Relaxed surfaces of Ru7IrO16 (Immm)

Miller indices refer to the conventional cell with roughly a = 6.4 Å, b = 6.4 Å, c = 12.6 Å. A slab's termination, or an adsorbate's site, needn't be the most stable one. Unless it was free, the lattice is the bulk crystal's, which may come from another functional.

A (111) slab (5 Ir, 80 O and 35 Ru atoms, net moment 1.2 μB), relaxed in r2SCAN with the first 44 atoms held:
120
Lattice="8.9828 0 0 -4.4928 13.2637 0 0 0 25.0501" pbc="T T F"
Ru -2.246 11.031 10.673
Ru 2.245 11.04 10.676
O -0.873 7.639 10.911
O 3.612 7.638 10.905
O -3.12 9.269 10.967
O 1.371 9.275 10.97
Ir 0 5.871 11.203
Ru 4.491 5.871 11.203
O 3.12 2.474 11.438
O 7.611 2.468 11.436
O 0.873 4.104 11.494
O 5.37 4.105 11.501
Ru 2.246 0.712 11.733
Ru 6.738 0.703 11.729
O -0.879 10.572 11.96
O 3.618 10.566 11.965
O -3.119 12.208 12.024
O 1.366 12.205 12.03
Ru 0 8.814 12.262
Ru 4.491 8.801 12.257
O -1.372 5.407 12.494
O 3.126 5.409 12.488
O 0.873 7.048 12.554
O 5.37 7.043 12.558
Ru 2.246 3.648 12.789
Ru 6.738 3.638 12.786
O 3.614 0.245 13.018
O 8.111 0.247 13.024
O 1.373 1.882 13.083
O 5.864 1.876 13.08
Ru 0 11.743 13.316
Ir 4.491 11.743 13.316
O 3.12 8.34 13.549
O -1.371 8.346 13.551
O 0.879 9.977 13.614
O 5.364 9.975 13.607
Ru 2.246 6.574 13.842
Ru 6.738 6.584 13.846
O -0.878 3.179 14.073
O 3.62 3.174 14.078
O 1.367 4.813 14.143
O 5.865 4.815 14.137
Ru 0.001 1.421 14.375
Ru 4.493 1.408 14.37
O 7.305 4.043 7.125
O 2.952 4.042 7.172
Ru 2.236 2.295 7.646
O 5.795 0.7 7.729
Ru 6.715 2.289 7.688
O -0.711 12.018 7.682
O 3.812 12.002 7.656
O 1.3 0.739 7.82
O -1.505 6.883 8.171
O 3 6.874 8.196
Ru -0.024 10.348 8.151
Ru 4.462 10.348 8.162
O 0.943 8.808 8.367
O 5.429 8.802 8.372
Ru 2.354 5.19 8.567
Ru 6.838 5.197 8.565
O 3.639 1.788 8.799
O 8.085 1.767 8.822
O 1.263 3.488 8.826
O 5.779 3.497 8.869
Ru 0.033 0.009 9.02
Ir 4.527 0.024 9.018
O 0.949 11.562 9.344
O -1.375 9.855 9.371
O 3.114 9.853 9.372
O -3.55 11.554 9.353
Ru -2.278 8.092 9.547
Ru 2.215 8.095 9.56
O -0.872 4.694 9.868
O 3.607 4.698 9.882
O 1.344 6.331 9.872
O 5.83 6.329 9.871
Ru -0.023 2.911 10.175
Ru 4.47 2.932 10.182
O 3.138 12.815 10.347
O 0.873 1.179 10.441
O 5.368 1.194 10.43
O -1.357 12.803 10.364
O -1.368 11.267 14.622
O 3.11 11.272 14.612
O -3.615 12.902 14.709
O 0.89 12.903 14.704
Ru -2.262 9.526 14.887
Ru 2.229 9.524 14.875
O -0.912 6.116 15.162
O 3.591 6.123 15.177
O 1.364 7.747 15.162
O 5.848 7.745 15.16
Ru -0.034 4.359 15.488
Ir 4.467 4.359 15.475
O 3.176 0.898 15.68
O 7.676 0.901 15.693
O 0.873 2.603 15.67
O 5.348 2.593 15.691
Ru -2.193 12.437 16.041
Ru 2.276 12.447 16.036
O -1.003 8.905 16.23
O 3.511 8.956 16.217
O 1.381 10.689 16.241
O -3.077 10.663 16.28
Ru 0.127 7.211 16.481
Ru 4.601 7.26 16.491
O 7.676 3.649 16.668
O 3.173 3.667 16.722
Ru 2.222 2.115 16.874
Ru 6.712 2.103 16.898
O 0.773 5.545 16.892
O 5.251 5.563 16.853
O 3.56 11.728 17.233
O -0.906 11.818 17.25
O 6.064 0.445 17.402
O 1.606 0.47 17.413
Ir -0.046 10.166 17.358
Ru 4.477 10.164 17.393
O 0.701 8.387 17.822
O 5.192 8.395 17.878

A (111) slab (5 Ir, 80 O and 35 Ru atoms, net moment 2.9 μB), relaxed in r2SCAN with the first 44 atoms held:
120
Lattice="8.9828 0 0 -4.4928 13.2637 0 0 0 25.055" pbc="T T F"
Ru 0 11.743 10.678
Ir 4.491 11.743 10.678
O -1.371 8.346 10.914
O 3.12 8.34 10.912
O 0.879 9.977 10.977
O 5.364 9.975 10.97
Ru 2.246 6.574 11.205
Ru 6.738 6.584 11.208
O -0.878 3.179 11.436
O 3.62 3.174 11.44
O 1.367 4.813 11.506
O 5.865 4.815 11.5
Ru 0.001 1.421 11.737
Ru 4.493 1.408 11.733
O -1.366 11.28 11.964
O 3.119 11.278 11.97
O -3.618 12.92 12.029
O 0.879 12.914 12.034
Ru -2.245 9.519 12.265
Ru 2.246 9.51 12.261
O -0.878 6.117 12.493
O 3.62 6.118 12.5
O 1.373 7.748 12.556
O 5.864 7.754 12.558
Ru 0.001 4.351 12.791
Ir 4.493 4.351 12.791
O 3.121 0.947 13.025
O 7.613 0.953 13.027
O 0.88 2.584 13.09
O 5.366 2.583 13.083
Ru -2.245 12.445 13.318
Ru 2.246 12.455 13.321
O 3.614 9.051 13.549
O -0.872 9.045 13.553
O -3.124 10.685 13.619
O 1.374 10.687 13.613
Ru 0.001 7.28 13.846
Ru 4.493 7.293 13.85
O 3.121 3.886 14.083
O 7.618 3.888 14.077
O 0.88 5.522 14.147
O 5.366 5.527 14.142
Ru 2.248 2.117 14.374
Ru 6.739 2.127 14.378
O -0.645 4.692 7.157
O 3.768 4.745 7.185
Ru 0 2.985 7.617
O 2.908 12.714 7.644
Ru 4.501 3.008 7.657
O -1.562 12.703 7.664
O 0.949 1.433 7.816
O 5.435 1.444 7.807
O -0.761 7.611 8.222
O 3.719 7.584 8.193
Ru -2.219 11.044 8.161
Ru 2.268 11.061 8.171
O -3.183 9.5 8.383
O 1.307 9.519 8.36
Ir -0.039 5.88 8.619
Ru 4.375 5.903 8.573
O 3.117 2.481 8.812
O 7.611 2.48 8.815
O 5.471 4.205 8.837
O 0.925 4.147 8.879
Ru 2.22 0.718 9.016
Ru 6.695 0.725 9.008
O -3.199 12.259 9.335
O -0.867 10.557 9.365
O 3.626 10.555 9.358
O 1.301 12.27 9.356
Ru 0.015 8.789 9.545
Ru 4.521 8.784 9.556
O -1.354 5.402 9.911
O 3.108 5.4 9.874
O 5.393 7.028 9.88
O 0.9 7.067 9.909
Ru 2.256 3.62 10.17
Ru 6.759 3.627 10.172
O 3.603 0.257 10.35
O 8.093 0.256 10.355
O 1.38 1.873 10.445
O 5.868 1.886 10.437
O -0.866 11.982 14.619
O 3.612 11.967 14.607
O 1.349 0.345 14.699
O 5.845 0.34 14.701
Ir 0.016 10.233 14.883
Ru 4.508 10.236 14.877
O -1.339 6.838 15.174
O 3.151 6.842 15.176
O 0.884 8.456 15.164
O 5.378 8.461 15.168
Ru 2.284 5.081 15.495
Ru 6.783 5.066 15.498
O 3.556 1.605 15.698
O 8.01 1.567 15.715
O 1.393 3.32 15.685
O 5.894 3.312 15.698
Ru -0.026 13.16 16.041
Ru 4.459 13.136 16.054
O -1.256 9.664 16.238
O 3.223 9.657 16.212
O -3.618 11.375 16.242
O 0.865 11.38 16.26
Ru -2.356 7.954 16.482
Ru 2.142 7.962 16.487
O -0.923 4.444 16.715
O 3.569 4.371 16.671
Ir 0.005 2.831 16.845
Ru 4.524 2.822 16.887
O 1.491 6.277 16.855
O 5.979 6.281 16.86
O -1.3 12.43 17.234
O 3.194 12.405 17.247
O 0.707 1.112 17.349
O 5.179 1.156 17.399
Ru 2.261 10.846 17.407
Ru -2.232 10.87 17.399
O -2.941 9.121 17.87
O 1.547 9.104 17.888

A (112) slab (3 Ir, 48 O and 21 Ru atoms, net moment 3.3 μB), relaxed in r2SCAN:
72
Lattice="7.6884 0 0 0.0017 8.9828 0 0 0 25.7565" pbc="T T F"
O 1.14 3.38 7.044
O 4.139 4.928 7.319
Ru 2.424 4.482 7.651
O 6.036 7.798 8.072
O 6.086 3.175 8.186
Ru 0.023 2.28 8.353
O 1.696 5.977 8.46
Ru 7.477 6.789 8.489
O 1.63 1.35 8.656
O 3.319 3.501 9.069
Ru 5.05 4.384 9.148
O 3.395 8.058 9.051
Ir 5.023 8.929 9.265
O 6.824 5.341 9.438
O 6.802 0.921 9.476
O 0.742 7.7 9.915
O 0.723 3.127 9.96
Ru 2.521 6.788 10.107
Ru 2.449 2.184 10.187
O 4.267 5.83 10.285
O 4.23 1.328 10.388
O 5.808 3.628 10.846
O 5.863 8.094 10.868
Ru 7.583 0.04 11.074
Ru 7.577 4.502 11.065
O 1.693 5.37 11.236
O 1.665 0.871 11.303
O 3.252 7.613 11.742
O 3.239 3.101 11.787
Ru 5.007 6.711 11.927
Ru 5.02 2.246 11.974
O 6.802 1.397 12.191
O 6.804 5.853 12.173
O 0.656 3.624 12.679
O 0.656 8.107 12.672
Ir 2.442 4.489 12.878
Ru 2.442 8.981 12.878
O 4.227 0.872 13.084
O 4.228 5.355 13.078
O 5.767 3.126 13.583
O 5.77 7.582 13.565
Ru 7.564 2.268 13.83
Ru 7.551 6.733 13.782
O 1.632 1.366 14.015
O 1.644 5.878 13.969
O 3.19 3.609 14.52
O 3.218 8.108 14.453
Ru 4.994 4.477 14.692
Ru 4.988 8.939 14.683
O 6.709 0.885 14.888
O 6.763 5.351 14.911
O 0.654 7.651 15.368
O 0.617 3.149 15.472
Ru 2.362 2.191 15.649
Ru 2.434 6.795 15.57
O 4.141 1.279 15.842
O 4.16 5.852 15.797
O 5.747 3.638 16.319
O 5.769 8.058 16.281
Ir 7.549 0.05 16.491
Ru 7.521 4.595 16.609
O 1.488 0.921 16.706
O 1.564 5.478 16.687
O 3.253 7.629 17.1
Ru 5.095 2.19 17.267
O 3.188 3.002 17.296
Ru 4.86 6.699 17.403
O 6.486 5.804 17.57
O 6.535 1.181 17.685
Ru 2.46 4.497 18.106
O 0.745 4.051 18.438
O 3.743 5.599 18.713

A (111) slab (5 Ir, 80 O and 35 Ru atoms, net moment 2.2 μB), relaxed in r2SCAN:
120
Lattice="8.9828 0 0 -4.4928 13.2637 0 0 0 25.5828" pbc="T T F"
O -0.692 10.641 7.183
O -1.747 5.436 7.623
O 3.038 5.445 7.731
Ru -0.022 8.862 7.666
O 0.928 7.32 7.785
O 3.745 0.195 8.182
O 8.298 0.217 8.232
Ru 6.722 3.703 8.188
Ru 2.269 3.756 8.191
O 5.796 2.129 8.341
O 1.313 2.204 8.339
Ru -0.103 11.773 8.574
O -1.539 8.343 8.66
Ir 4.491 11.765 8.749
O 0.973 10.043 8.826
O 3.15 8.299 8.862
O 5.423 10.157 8.87
Ru 2.266 6.668 8.99
Ru 6.762 6.549 9.156
O 1.225 4.914 9.332
O -0.892 3.193 9.354
O 3.621 3.181 9.364
O 5.789 4.867 9.422
Ru 4.536 1.404 9.533
Ru 0.064 1.453 9.514
O -3.467 13.018 9.843
O -1.344 11.266 9.894
O 3.088 11.256 9.876
O 0.929 12.915 9.862
Ru -2.313 9.528 10.107
Ru 2.271 9.464 10.151
O -0.894 6.133 10.395
O 3.577 6.114 10.397
O 1.349 7.744 10.433
O 5.808 7.763 10.419
Ru -0.021 4.348 10.717
Ir 4.455 4.346 10.725
O 3.174 0.966 10.888
O 7.663 0.955 10.863
O 0.893 2.62 10.969
O 5.369 2.585 10.959
Ru -2.201 12.459 11.211
Ru 2.268 12.461 11.216
O -0.891 9.052 11.423
O 3.608 9.047 11.46
O -3.13 10.697 11.487
O 1.372 10.696 11.498
Ru -0.026 7.297 11.736
Ru 4.458 7.285 11.744
O 3.108 3.893 12.004
O 7.604 3.901 11.989
O 0.866 5.526 12.039
O 5.345 5.533 12.05
Ru 2.27 2.114 12.234
Ru 6.759 2.121 12.236
O 1.394 0.357 12.531
O 5.883 0.358 12.548
O -0.856 11.995 12.515
O 3.625 11.993 12.495
Ir 0.001 10.222 12.791
Ru 4.493 10.222 12.791
O -1.387 6.823 13.034
O 3.101 6.823 13.052
O 0.859 8.449 13.068
O 5.361 8.451 13.088
Ru 2.226 5.066 13.349
Ru 6.719 5.059 13.347
O 8.133 1.647 13.533
O 3.63 1.655 13.544
O 1.387 3.287 13.579
O 5.874 3.279 13.594
Ru 0.028 13.147 13.847
Ru -4.455 13.158 13.839
O -1.369 9.748 14.085
O 3.133 9.747 14.096
O -3.605 11.397 14.123
O 0.894 11.391 14.159
Ru -2.265 7.983 14.367
Ru 2.204 7.985 14.372
O -0.873 4.595 14.623
O 3.603 4.56 14.614
O 1.322 6.214 14.695
O 5.815 6.225 14.72
Ir 0.041 2.834 14.858
Ru 4.517 2.833 14.866
O -1.346 12.7 15.149
O 5.39 1.047 15.188
O 0.919 1.066 15.185
O 3.178 12.681 15.163
Ru -2.268 10.98 15.432
Ru 2.316 10.916 15.476
O 3.47 7.426 15.739
O -0.926 7.529 15.721
O -3.085 9.188 15.707
O 1.346 9.178 15.689
Ru 4.431 5.728 16.068
Ru -0.04 5.776 16.05
O 7.69 2.313 16.161
O 0.874 3.999 16.219
O 5.387 3.987 16.228
O 3.271 2.266 16.251
Ru 6.716 0.632 16.427
Ru 2.23 0.513 16.593
O 3.563 10.286 16.713
O -3.147 12.144 16.721
Ir 4.494 8.679 16.834
O -0.97 10.401 16.756
O 1.542 12.101 16.922
Ru 0.106 8.671 17.009
O 3.183 4.976 17.244
O -1.3 5.051 17.241
Ru 2.227 3.424 17.391
Ru 6.757 3.477 17.395
O 0.751 6.985 17.401
O 5.18 6.964 17.35
O -0.925 13.124 17.798
O 1.457 1.735 17.852
Ru 0.024 11.581 17.917
O 6.243 1.744 17.959
O 0.695 9.802 18.4

A (211) slab (4 Ir, 64 O and 28 Ru atoms, net moment 5.7 μB), relaxed in r2SCAN with the first 37 atoms held:
96
Lattice="7.6884 0 0 -0.1838 11.8234 0 0 0 26.2748" pbc="T T F"
Ru 0 0 11.064
O 6.751 9.986 11.26
Ru 5.014 6.752 11.409
O 1.638 8.96 11.372
O 0.712 4.551 11.45
O 3.285 3.513 11.564
Ru 2.527 1.682 11.755
O 1.597 11.673 11.952
O 3.239 6.238 12.149
Ru 7.547 8.438 12.102
O 4.174 10.648 12.064
O 5.825 5.205 12.258
Ir 5.065 3.372 12.449
O 4.305 1.54 12.64
O 6.89 0.506 12.749
O 5.772 7.92 12.833
Ru 2.399 10.13 12.796
O 0.66 6.894 12.945
Ru 7.602 5.062 13.143
O 6.844 3.231 13.334
O 1.728 2.193 13.448
O 0.619 9.607 13.526
Ru 4.931 11.816 13.489
O 3.194 8.581 13.638
Ru 2.441 6.744 13.834
O 1.687 4.907 14.029
O 4.263 3.881 14.142
Ru 7.639 1.673 14.179
O 3.153 11.295 14.22
O 5.725 10.258 14.333
Ru 4.968 8.426 14.525
O 4.221 6.594 14.722
O 6.798 5.568 14.834
O 5.863 1.158 14.918
Ru 2.483 3.359 14.871
O 0.761 0.125 15.027
Ir 7.505 10.116 15.218
O 1.601 10.748 7.247
O 3.42 5.1 7.269
O 2.062 1.667 7.704
Ru 2.616 3.39 7.751
O 4.427 0.468 7.94
O 5.899 6.767 7.938
Ru -0.016 10.133 8.1
Ru 5.009 5.162 8.322
O 4.42 3.222 8.381
Ru 2.659 0.036 8.517
O 0.745 8.468 8.62
O 6.841 2.171 8.672
O 5.999 9.811 8.759
Ru 7.51 6.738 9.044
O 6.821 4.888 9.134
Ru 5.147 1.619 9.274
O 1.684 3.961 9.266
O 3.229 10.243 9.406
O 0.638 11.445 9.368
Ir 2.423 8.442 9.713
O 1.673 6.603 9.839
Ru 7.613 3.335 10.009
O 4.239 5.609 9.983
O 3.331 1.173 10.059
O 5.914 0.142 10.231
Ru 4.995 10.131 10.323
O 4.231 8.293 10.52
Ru 2.469 5.066 10.727
O 6.782 7.285 10.673
O 5.851 2.848 10.752
O 0.758 1.842 10.883
O 6.733 8.3 15.384
O 1.631 7.222 15.526
O 0.71 2.816 15.629
Ru 5.046 5.093 15.602
O 3.275 1.821 15.777
Ru 2.314 11.792 15.962
O 1.6 9.937 16.079
O 4.181 8.904 16.239
O 3.288 4.49 16.327
Ru 7.498 6.801 16.324
Ru 5.099 1.665 16.529
O 5.778 3.517 16.503
O 5.803 6.252 16.948
O 6.649 10.542 16.889
O 4.073 11.717 16.89
Ru 2.362 8.348 17.025
O 0.524 5.181 17.199
Ru 7.63 3.323 17.252
O 1.521 0.285 17.543
O 0.577 7.9 17.648
Ru 4.798 10.151 17.649
O 6.732 1.588 17.708
Ir 2.344 5.065 17.86
O 3.026 6.791 17.862
Ru 7.364 11.764 18.225
O 1.461 3.406 18.428
O 3.208 9.486 18.357
O 5.779 11.038 19.032
